Relaxed structures from a DFT study of an O vacancy near the interface of amorphous HfO2 on amorphous In3GaZn2O8

They can include metastable forms and reference structures, such as a clean host or a free molecule. Learned potentials proposed many of the starting structures, and made any amorphous part.

A periodic cell (Ga10Hf40In30O159Zn20, charge +1, net moment 1 μB), relaxed in HSE06:
259
Lattice="11 0 0 0 11 0 0 0 26.6804" pbc="T T T"
O 4.344 5.773 0.329
In 1.722 9.232 0.265
O 5.051 0.028 0.522
Ga 0.829 4.076 0.747
O 3.483 8.281 0.719
O 10.505 5.392 0.92
In 9.642 1.823 0.957
Zn 5.075 1.892 1.082
O 0.418 7.775 1.117
O 7.022 5.312 1.434
Zn 6.907 7.4 1.418
O 7.43 9.666 1.464
O 8.861 7.357 1.562
In 9.604 9.402 1.798
In 1.898 0.939 1.898
O 0.59 2.585 1.902
O 0.689 10.212 1.89
O 1.939 5.063 1.964
In 4.852 9.52 1.951
In 3.663 6.527 2.108
Zn 7.211 0.422 2.266
O 3.552 2.158 2.383
In 8.89 5.284 2.35
Ga 0.733 6.456 2.403
O 9.222 0.416 2.493
O 6.419 2.285 2.526
Zn 5.929 4.139 2.454
O 9.15 3.219 2.771
O 5.386 7.632 2.761
O 3.108 10.416 2.907
Zn 3.011 3.808 3.236
O 2.117 7.354 3.278
O 4.589 5.04 3.459
O 5.77 10.709 3.538
O 10.497 5.964 3.665
In 1.525 9.257 3.682
Zn 4.224 0.872 3.787
O 10.249 9.102 3.895
Zn 7.75 2.431 3.975
In 10.965 3.375 3.981
O 7.895 5.654 4.245
O 0.603 1.31 4.313
In 9.919 0.114 4.538
O 1.837 3.936 4.741
In 5.778 6.599 4.654
In 9.245 7.397 4.697
O 7.286 8.109 4.918
O 7.995 0.685 4.983
In 6.613 9.951 5.314
O 3.454 1.371 5.435
O 9.776 3.701 5.645
O 7.05 3.112 5.687
O 3.834 6.918 5.678
O 1.832 9.298 5.735
Ga 8.079 4.672 5.85
In 2.598 5.26 6.118
In 1.506 1.222 6.206
O 4.71 9.732 6.335
O 6.318 5.529 6.353
Ga 3.332 8.479 6.488
O 10.658 0.036 6.567
O 9.941 7.928 6.59
Ga 4.233 0.458 6.823
Zn 5.481 3.64 6.858
In 7.58 1.448 6.969
Zn 0.341 9.201 6.997
O 7.339 10.385 7.236
O 5.515 1.614 7.401
O 0.979 5.499 7.362
O 3.787 4.294 7.478
O 8.807 5.335 7.482
In 10.536 3.971 7.646
O 2.709 0.376 7.838
O 0.817 2.28 7.925
Ga 9.22 7.043 7.976
O 9.041 2.329 8.093
Zn 6.457 6.056 8.168
O 2.764 8.156 8.251
In 10.306 0.631 8.558
O 6.317 4.12 8.805
Zn 1.519 6.671 8.763
O 7.605 7.554 8.788
O 0.481 9.72 8.966
In 6.905 9.641 9.076
Zn 5.354 1.371 9.393
Zn 2.11 2.039 9.354
O 10.546 7.089 9.38
In 2.684 9.941 9.402
In 4.277 4.54 9.499
O 4.868 10.439 9.631
O 7.209 1.321 9.744
O 8.912 10.099 9.703
In 7.995 3.393 9.754
O 10.032 4.26 9.801
O 5.276 6.435 9.812
O 3.954 2.544 9.894
O 2.564 5.836 10.248
Ga 10.25 8.884 10.177
O 10.372 1.163 10.535
O 2.32 0.523 10.71
Ga 9.798 5.902 10.795
In 7.005 7.051 11.008
O 6.435 9.029 11.098
In 8.42 0.629 11.248
O 1.612 3.023 11.167
O 8.015 5.274 11.187
In 3.879 7.184 11.163
O 9.101 7.699 11.306
O 3.263 9.094 11.504
In 10.593 3.007 11.598
Ga 5.009 10.138 11.584
Zn 0.748 0.347 11.782
O 8.508 2.722 11.787
In 3.548 1.974 11.925
O 0.023 9.476 11.869
O 4.001 4.136 12.097
In 1.994 4.835 12.087
O 5.391 0.888 12.236
O 10.869 5.3 12.188
O 5.425 6.744 12.574
Zn 8.037 4.226 12.932
In 1.453 8.398 12.93
O 8.094 10.625 12.994
O 10.85 1.445 13.138
O 2.594 6.642 13.142
In 9.182 8.779 13.103
Ga 4.955 5.097 13.301
O 2.632 1.031 13.564
O 5.132 9.833 13.605
O 6.371 4.087 13.801
O 1.206 3.947 13.939
O 10.75 7.562 13.882
Zn 5.904 8.067 13.997
O 7.756 7.716 14.07
Hf 6.343 0.402 14.223
O 9.215 4.612 14.417
Hf 10.983 5.613 14.387
Zn 3.382 10.436 14.413
Zn 9.803 0.717 14.718
Hf 1.194 2.048 14.679
O 2.301 8.783 14.774
O 4.314 5.307 15.034
O 5.236 1.916 15.097
O 8.063 0.47 15.367
O 0.506 10.921 15.376
Hf 3.182 7.008 15.454
O 10.441 2.427 15.645
Zn 8.284 6.726 15.584
O 4.95 7.977 15.686
Hf 5.844 3.899 15.791
O 1.493 5.939 15.821
O 5.832 10.725 16.131
O 2.463 2.391 16.22
O 10.018 5.968 16.251
O 3.108 10.751 16.338
O 7.506 2.82 16.384
Hf 9.277 3.876 16.438
O 6.958 5.459 16.391
Hf 1.365 9.745 16.711
Hf 4.358 1.222 16.863
O 7.672 7.946 17.068
Hf 5.844 8.94 17.231
Hf 7.818 0.938 17.321
O 4.67 3.39 17.337
O 2.541 7.818 17.314
O 10.83 8.294 17.394
O 0.152 4.12 17.582
Hf 0.654 6.407 17.668
O 9.5 10.698 17.656
Hf 2.032 3.317 17.916
O 9.259 2.092 18.241
O 8.657 4.668 18.208
O 5.969 1.275 18.301
Hf 7.103 6.03 18.364
O 5.337 7.394 18.442
Hf 9.066 8.822 18.351
O 4.526 9.902 18.534
O 7.247 10.046 18.511
O 1.298 10.688 18.491
O 3.377 1.888 18.678
O 2.19 5.186 18.707
O 0.907 2.149 19.125
Hf 10.498 0.578 19.244
O 5.998 4.806 19.32
Hf 10.069 3.693 19.442
Hf 3.64 8.154 19.412
Hf 5.259 2.998 19.458
O 10.702 5.883 19.505
O 8.372 7.204 19.502
O 1.524 7.731 19.762
O 10.035 9.512 19.998
Hf 5.914 10.706 20.044
Hf 2.513 0.687 20.103
O 6.843 2.438 20.509
Hf 1.548 5.793 20.648
O 4.533 1.043 20.724
O 9.846 1.96 20.704
O 8.72 4.512 20.72
O 3.646 6.56 20.655
O 2.734 9.725 20.746
O 5.089 9.041 20.916
O 0.653 0.201 21.009
O 0.498 4.008 21.034
O 4.318 3.694 21.151
Hf 9.316 6.349 21.154
Hf 0.723 9.087 21.203
O 7.35 10.641 21.379
O 2.315 1.94 21.719
O 0.123 6.989 21.881
Hf 7.503 3.492 22
Hf 0.331 2.158 22.087
O 8.059 7.613 22.103
Hf 4.409 5.499 22.24
O 6.425 5.211 22.39
O 2.273 5.646 22.539
Hf 3.918 9.146 22.61
Hf 4.167 2.158 22.663
Hf 8.227 9.527 22.671
O 1.978 8.569 22.824
O 10.241 9.407 22.799
O 4.215 0.046 23.12
O 8.87 5.362 23.07
O 6.207 2.364 23.253
O 8.905 2.622 23.279
O 4.811 7.375 23.27
O 4.047 4.054 23.637
O 0.605 0.689 23.719
O 0.436 3.261 23.816
Hf 7.278 6.587 23.804
Hf 1.362 6.874 23.832
O 7.296 8.646 24.266
O 8.63 10.916 24.252
O 3.22 1.835 24.565
Hf 9.725 4.223 24.556
Hf 7.545 1.707 24.676
Hf 10.526 10.257 24.695
O 3.768 9.206 24.844
O 6.149 0.198 24.937
O 10.948 5.917 24.911
O 5.77 5.811 25.003
O 2.823 6.312 25.045
O 0.602 8.512 25.239
Hf 4.139 0.124 25.264
Hf 1.176 1.913 25.256
O 8.042 3.513 25.481
O 8.434 6.242 25.477
Hf 3.855 4.34 25.606
Hf 4.504 7.395 25.594
Hf 7.309 9.896 26.07
O 10.855 0.584 26.192
O 10.597 3.128 26.201
O 9.312 9.156 26.215
O 2.167 3.517 26.281
Zn 6.767 4.69 26.31
O 5.283 3.191 26.382
Hf 10.037 7.117 26.364
O 2.381 0.284 26.491
O 7.955 0.969 26.635
O 6.055 8.309 26.552

A periodic cell (Ga20Hf80In60O319Zn40, charge +2), relaxed in HSE06:
519
Lattice="11 11 0 -11 11 0 0 0 26.6804" pbc="T T T"
O 4.345 5.785 0.324
In 1.711 9.244 0.264
O 4.335 16.774 0.337
In 1.722 20.23 0.262
O -5.953 11.023 0.528
O 5.042 11.04 0.534
Ga 0.823 4.076 0.75
O -7.519 8.28 0.727
O 3.472 8.292 0.717
Ga 0.835 15.074 0.754
O -0.496 5.398 0.934
O -0.488 16.392 0.918
In -1.361 1.821 0.953
In -1.353 12.821 0.957
O 0.401 7.793 1.127
Zn -5.933 12.881 1.095
Zn 5.064 12.902 1.092
O 0.415 18.776 1.117
O -3.971 5.307 1.443
Zn -4.099 7.394 1.427
Zn 6.904 7.406 1.414
O -3.979 16.319 1.423
O -3.578 9.672 1.475
O 7.433 9.664 1.462
O -2.147 7.36 1.575
O -2.14 18.354 1.57
In -1.398 9.404 1.801
In -1.393 20.4 1.787
O 0.6 2.582 1.914
In 4.845 9.522 1.949
O 0.691 10.226 1.9
In -9.098 11.931 1.905
In 1.903 11.952 1.905
O 0.59 13.59 1.91
O 0.69 21.208 1.892
O 1.937 5.072 1.951
In -6.145 9.519 1.96
O 1.937 16.055 1.988
In 3.656 6.536 2.097
In 3.659 17.524 2.119
Zn -3.79 11.43 2.268
Zn 7.203 11.419 2.264
In -2.114 16.276 2.337
In -2.105 5.282 2.369
Ga 0.726 6.46 2.403
O -7.445 13.14 2.414
O 3.55 13.176 2.408
Zn -5.079 15.137 2.422
Ga 0.73 17.454 2.4
O -1.774 11.419 2.491
O 9.221 11.414 2.49
O -4.566 13.293 2.512
O 6.421 13.284 2.531
Zn 5.927 15.138 2.457
O -1.837 3.212 2.778
O -5.62 7.629 2.774
O 5.378 7.633 2.757
O -1.842 14.222 2.781
O -7.895 10.405 2.917
O 3.106 10.425 2.914
Zn 3.012 3.814 3.209
O 2.116 7.358 3.269
Zn 3.013 14.817 3.295
O 2.108 18.355 3.281
O 4.591 5.039 3.438
O -5.238 10.722 3.544
O 5.768 10.701 3.541
O 4.598 16.041 3.469
O -0.512 5.999 3.671
In 1.523 9.256 3.675
O -0.504 16.946 3.657
In 1.518 20.254 3.686
Zn -6.809 11.848 3.84
Zn 4.23 11.872 3.791
O -0.753 9.123 3.904
O -0.758 20.088 3.883
In -0.012 3.314 3.993
Zn -3.253 13.44 3.971
Zn 7.756 13.431 3.973
In -0.028 14.418 3.994
O -3.111 16.641 4.241
O 0.626 1.256 4.322
O -3.103 5.646 4.257
O 0.608 12.346 4.321
In -1.068 11.14 4.533
In 9.905 11.099 4.525
In 5.765 6.58 4.641
O 1.843 3.956 4.707
In -5.233 6.593 4.673
In -1.761 7.411 4.693
In -1.779 18.382 4.665
O 1.839 14.961 4.8
O -3.72 8.109 4.907
O 7.264 8.099 4.894
O -2.996 11.691 4.966
O 7.98 11.672 4.967
In 6.605 9.935 5.321
In -4.388 9.955 5.305
O 3.468 12.382 5.439
O -7.566 12.305 5.502
O -1.218 3.651 5.637
O 3.822 6.897 5.674
O -9.181 9.325 5.745
O 1.83 9.27 5.723
O -3.946 14.103 5.687
O 7.059 14.104 5.691
O -1.206 14.734 5.659
O 3.819 17.921 5.684
Ga -2.906 4.661 5.852
Ga -2.928 15.665 5.856
In 2.608 5.224 6.124
In -9.505 12.055 6.248
In 1.518 12.273 6.209
In 2.587 16.284 6.216
O -6.278 9.713 6.329
O 4.699 9.726 6.32
O -4.711 16.512 6.34
O -4.668 5.528 6.369
Ga -7.674 8.484 6.513
Ga 3.328 8.463 6.478
O 10.594 10.998 6.543
O -1.053 7.923 6.583
O -0.317 11.049 6.558
O -1.122 18.903 6.555
Ga 4.234 11.452 6.826
Ga -6.767 11.409 6.906
Zn -5.519 14.612 6.88
Zn 5.499 14.622 6.855
Zn 0.342 9.206 6.983
In -3.406 12.441 6.965
In 7.588 12.423 6.955
Zn 0.289 20.148 6.98
O -3.616 10.375 7.202
O 7.359 10.364 7.234
O 0.984 5.453 7.359
O -5.471 12.592 7.394
O 5.531 12.588 7.408
O 3.794 4.29 7.502
O -2.154 5.306 7.461
O 3.821 15.264 7.481
O -2.244 16.321 7.485
O 1.009 16.536 7.487
In -0.447 3.909 7.641
In -0.454 15.017 7.669
O 2.704 11.365 7.822
O 0.812 2.205 7.913
O -8.284 11.281 7.921
O 0.834 13.303 7.929
Ga -1.76 7.013 7.961
Ga -1.882 18.057 7.954
O -1.965 2.292 8.099
O -1.938 13.327 8.064
Zn -4.563 6.057 8.185
O 2.767 8.134 8.238
Zn -4.613 17.038 8.159
O 2.794 19.122 8.247
In -0.674 11.643 8.545
In 10.27 11.551 8.576
Zn 1.532 6.634 8.747
O -3.37 7.536 8.765
O 7.507 7.566 8.761
O -4.696 15.087 8.803
O 6.343 15.093 8.815
O 0.506 9.707 8.943
O 0.444 20.752 8.875
In -4.044 9.617 9.044
Zn 1.462 17.735 8.981
In 6.976 9.69 9.124
Zn -8.886 12.911 9.335
O -0.621 18.017 9.306
O -0.431 7.073 9.355
In 2.695 9.927 9.383
Zn -5.605 12.342 9.398
Zn 5.373 12.338 9.414
Zn 2.12 13.04 9.368
In 4.27 4.483 9.539
In -8.41 9.786 9.532
In 4.312 15.508 9.511
O -6.004 10.41 9.574
O 4.863 10.408 9.627
O -2.041 10.102 9.655
O 7.234 12.182 9.739
O -3.744 12.328 9.727
In -2.994 14.389 9.745
In -2.995 3.339 9.752
O -0.974 4.251 9.784
O 5.264 6.378 9.829
O -5.721 6.456 9.811
O 8.994 10.017 9.772
O -0.97 15.222 9.8
O -7.047 13.475 9.879
O 3.978 13.511 9.898
Ga -0.729 8.872 10.147
O 2.555 5.826 10.247
O 2.664 16.663 10.241
Ga -0.522 19.793 10.274
O -0.604 1.19 10.524
O -0.603 12.155 10.521
O -8.707 11.457 10.743
O 2.337 11.494 10.697
O 1.306 19.031 10.716
Ga -1.21 5.896 10.78
Ga -1.205 16.889 10.785
In 7.032 7.046 10.972
In -4.024 7.05 11.021
O 6.421 9.002 11.104
O -4.365 9.082 11.13
In 3.765 18.187 11.135
O 1.63 2.996 11.158
O -2.988 5.282 11.181
In 3.893 7.146 11.177
In -2.552 11.612 11.232
O 1.624 13.977 11.178
O -2.999 16.246 11.164
O -1.869 7.688 11.271
In 8.502 11.574 11.268
O -1.873 18.655 11.351
O 3.241 9.047 11.475
O -7.438 9.156 11.531
Ga -5.846 10.137 11.538
In -0.403 3.022 11.576
Ga 4.997 10.115 11.576
In -0.401 13.999 11.602
O -2.507 2.705 11.752
O 0.066 9.451 11.829
Zn 0.767 11.34 11.771
O -2.484 13.701 11.786
Zn -10.263 11.38 11.855
In -7.45 12.927 11.904
In 3.544 12.953 11.936
O 4.026 4.134 12.041
In 2.001 4.807 12.082
O 4.012 15.072 12.142
In 2.013 15.795 12.099
O -0.215 20.683 12.093
O -0.129 5.281 12.166
O -5.562 11.894 12.217
O 5.36 11.864 12.228
O -0.137 16.229 12.171
O -5.613 6.755 12.545
O 5.45 6.725 12.572
In 1.319 19.32 12.788
Zn -2.964 4.212 12.912
In 1.456 8.386 12.922
Zn -2.967 15.203 12.919
O -2.788 10.645 13.012
O 7.979 10.639 12.996
O 2.597 6.636 13.1
In -1.828 8.752 13.068
O -0.143 12.422 13.123
In -1.867 19.79 13.117
O -0.186 1.527 13.158
O 2.595 17.593 13.158
Ga 4.97 5.073 13.28
Ga 4.953 16.107 13.288
O 5.1 9.809 13.587
O -8.373 12.033 13.551
O 2.611 11.989 13.559
O -5.775 9.866 13.658
O -4.632 15.051 13.797
O 6.381 15.109 13.798
O 1.227 3.958 13.938
O -0.254 7.547 13.85
O 1.201 14.905 13.934
O -0.298 18.488 13.864
O -3.253 7.68 14.03
Zn -5.11 8.057 13.984
Zn 5.882 8.053 13.997
O 7.735 7.759 14.13
Hf -4.648 11.435 14.238
Hf 6.33 11.383 14.201
Zn -7.622 10.382 14.326
O -1.786 4.596 14.4
Hf -0.026 5.596 14.374
Zn 3.378 10.418 14.422
O -1.809 15.587 14.419
Hf -0.031 16.575 14.375
O -8.754 8.78 14.634
Hf 1.197 2.046 14.685
Zn -1.214 11.679 14.664
Zn 9.796 11.756 14.744
Hf 1.179 13.017 14.68
O 2.297 8.76 14.761
O 4.303 5.295 15.004
O 4.319 16.316 15.024
O -5.799 12.914 15.099
O 5.229 12.921 15.089
O 0.486 10.886 15.367
O -10.494 10.971 15.381
O -2.934 11.456 15.371
O 8.055 11.477 15.368
Hf 3.134 18.014 15.35
Hf 3.174 6.998 15.454
Zn -2.73 6.729 15.572
O -0.576 13.398 15.631
Zn -2.709 17.715 15.593
O -0.545 2.459 15.666
O -6.095 7.989 15.664
O 4.935 7.965 15.692
O 1.479 5.937 15.812
Hf -5.172 14.894 15.791
Hf 5.827 14.904 15.774
O 1.487 16.913 15.804
O 5.813 10.713 16.116
O -0.997 5.967 16.236
O -5.136 10.768 16.18
O -8.539 13.386 16.229
O 2.455 13.375 16.216
O -0.988 16.945 16.247
O -7.877 10.723 16.28
O 3.093 10.74 16.34
Hf -1.741 3.885 16.437
O -4.041 5.455 16.386
O -3.515 13.805 16.38
O 7.494 13.825 16.386
Hf -1.732 14.849 16.433
O -4.064 16.457 16.388
Hf -9.627 9.749 16.681
Hf 1.351 9.734 16.715
Hf 4.346 12.223 16.848
Hf -6.658 12.206 16.864
O 7.658 7.934 17.081
O -3.35 7.953 17.052
Hf -5.186 8.938 17.207
Hf 5.836 8.937 17.23
O 2.481 18.84 17.241
O 2.523 7.81 17.31
Hf -3.206 11.919 17.317
Hf 7.806 11.945 17.316
O -6.338 14.39 17.342
O 4.658 14.391 17.331
O -0.189 8.286 17.397
O -0.197 19.297 17.375
O 0.144 4.136 17.592
O 0.144 15.101 17.574
Hf 0.653 17.42 17.635
Hf 0.638 6.399 17.662
O -1.52 10.692 17.664
O 9.484 10.701 17.656
Hf 2.024 3.319 17.918
Hf 2.023 14.318 17.904
O -1.747 2.096 18.238
O -2.352 4.676 18.214
O -1.752 13.088 18.235
O -2.356 15.661 18.2
O -5.044 12.276 18.325
O 5.953 12.273 18.292
Hf -1.943 19.822 18.345
Hf -3.915 6.03 18.355
O -5.681 7.4 18.432
O 5.322 7.39 18.441
Hf -1.955 8.818 18.352
Hf -3.905 17.026 18.361
O -6.498 9.909 18.523
O 4.516 9.896 18.536
O -3.772 10.032 18.519
O 7.233 10.047 18.508
O -9.703 10.69 18.469
O 1.281 10.683 18.49
O 2.183 5.19 18.709
O -7.633 12.889 18.681
O 3.367 12.889 18.674
O 2.183 16.189 18.695
O 0.899 2.151 19.123
O 0.902 13.146 19.123
Hf -0.506 0.579 19.231
Hf -0.517 11.58 19.24
O -5.013 15.809 19.325
O 5.987 15.805 19.317
Hf -0.94 3.694 19.441
Hf -7.363 8.162 19.415
Hf 3.636 8.152 19.416
Hf 5.245 13.995 19.446
Hf -0.94 14.693 19.431
O -0.309 5.89 19.511
O -2.649 7.2 19.499
Hf -5.749 13.999 19.46
O -0.301 16.887 19.491
O -2.636 18.202 19.503
O 1.519 7.735 19.769
O 1.527 18.738 19.75
O -0.979 9.505 20
Hf -5.097 10.707 20.037
Hf 5.902 10.706 20.039
O -0.966 20.509 19.992
Hf -8.494 11.687 20.102
Hf 2.499 11.691 20.098
O -4.167 13.445 20.52
O 6.831 13.432 20.501
Hf 1.539 5.796 20.649
Hf 1.542 16.794 20.629
O -1.161 1.957 20.7
O -2.284 4.511 20.73
O 3.637 6.558 20.661
O -6.478 12.042 20.73
O 4.521 12.043 20.721
O -1.166 12.963 20.7
O -2.286 15.515 20.717
O 3.641 17.56 20.651
O -8.275 9.729 20.75
O 2.722 9.732 20.75
O -5.929 9.034 20.904
O 5.077 9.041 20.918
O 0.493 4.006 21.034
O -10.355 11.201 21.001
O 0.638 11.204 21.008
O 0.489 15.011 21.029
O 4.314 14.692 21.149
Hf -1.686 17.35 21.14
Hf -1.696 6.352 21.151
Hf 0.712 9.09 21.201
O -6.692 14.694 21.158
Hf 0.718 20.086 21.196
O -3.674 10.639 21.387
O 7.337 10.635 21.378
O -8.692 12.937 21.722
O 2.305 12.941 21.718
O 0.112 6.989 21.886
O 0.121 17.994 21.871
Hf -3.499 14.498 22.002
Hf 7.489 14.485 21.992
Hf 0.324 2.159 22.081
O -2.956 7.615 22.103
Hf 0.321 13.163 22.081
O -2.939 18.613 22.105
Hf 4.4 5.498 22.244
Hf 4.402 16.496 22.232
O -4.581 5.208 22.392
O -4.582 16.216 22.393
O 2.263 5.646 22.544
O 2.267 16.644 22.528
Hf -7.088 9.144 22.609
Hf 3.903 9.153 22.608
Hf -2.785 9.527 22.673
Hf 8.221 9.527 22.669
Hf -6.837 13.156 22.663
Hf 4.158 13.158 22.658
O 1.965 8.572 22.828
O -0.771 9.408 22.801
O 1.975 19.568 22.825
O -0.764 20.41 22.797
O -2.134 5.372 23.079
O -6.786 11.04 23.124
O 4.211 11.05 23.123
O -2.133 16.357 23.07
O -2.107 2.624 23.277
O -6.189 7.375 23.27
O 4.791 7.381 23.276
O -4.797 13.368 23.262
O 6.199 13.36 23.255
O -2.095 13.62 23.28
O 4.041 4.053 23.645
O 4.042 15.055 23.635
O 0.602 0.687 23.718
O 0.598 11.69 23.72
O 0.425 3.258 23.818
Hf -3.733 6.588 23.805
Hf 1.351 6.875 23.832
O 0.433 14.263 23.815
Hf -3.719 17.586 23.802
Hf 1.362 17.869 23.821
O -3.712 8.647 24.271
O 7.292 8.645 24.267
O -2.378 10.916 24.255
O 8.624 10.915 24.255
Hf -1.283 4.224 24.553
O -7.786 12.829 24.566
O 3.215 12.837 24.566
Hf -1.277 15.221 24.555
Hf -0.481 10.258 24.692
Hf -3.456 12.706 24.676
Hf 7.539 12.709 24.676
Hf -0.476 21.256 24.689
O 3.755 9.216 24.848
O -0.061 5.918 24.92
O -7.24 9.203 24.85
O -4.856 11.201 24.945
O 6.144 11.197 24.944
O -0.054 16.918 24.905
O -5.238 5.809 25.01
O 5.768 5.818 24.999
O 2.821 17.312 25.042
O 2.813 6.315 25.05
O 0.592 8.514 25.244
O 0.598 19.511 25.239
Hf 1.172 1.912 25.255
Hf -6.865 11.121 25.265
Hf 4.135 11.13 25.268
Hf 1.172 12.914 25.255
O -2.958 3.511 25.486
O -2.58 6.247 25.487
O -2.961 14.513 25.482
O -2.566 17.243 25.479
Hf 3.845 4.348 25.611
Hf -6.501 7.395 25.601
Hf 4.497 7.402 25.583
Hf 3.856 15.342 25.604
Hf -3.698 9.897 26.078
Hf 7.309 9.895 26.068
O -0.148 0.584 26.192
O -0.406 3.132 26.211
O -1.696 9.159 26.223
O -0.145 11.581 26.194
O -0.403 14.129 26.205
O -1.688 20.153 26.216
O 2.163 3.513 26.285
Zn -4.228 4.695 26.314
O 2.168 14.519 26.283
Zn -4.239 15.692 26.3
Hf -0.974 7.118 26.371
O -5.734 14.205 26.413
O 5.282 14.195 26.389
Hf -0.959 18.114 26.359
O -8.62 11.284 26.5
O 2.38 11.295 26.501
O -4.949 8.307 26.563
O 6.043 8.319 26.554
O -3.044 11.97 26.638
O 7.953 11.968 26.637
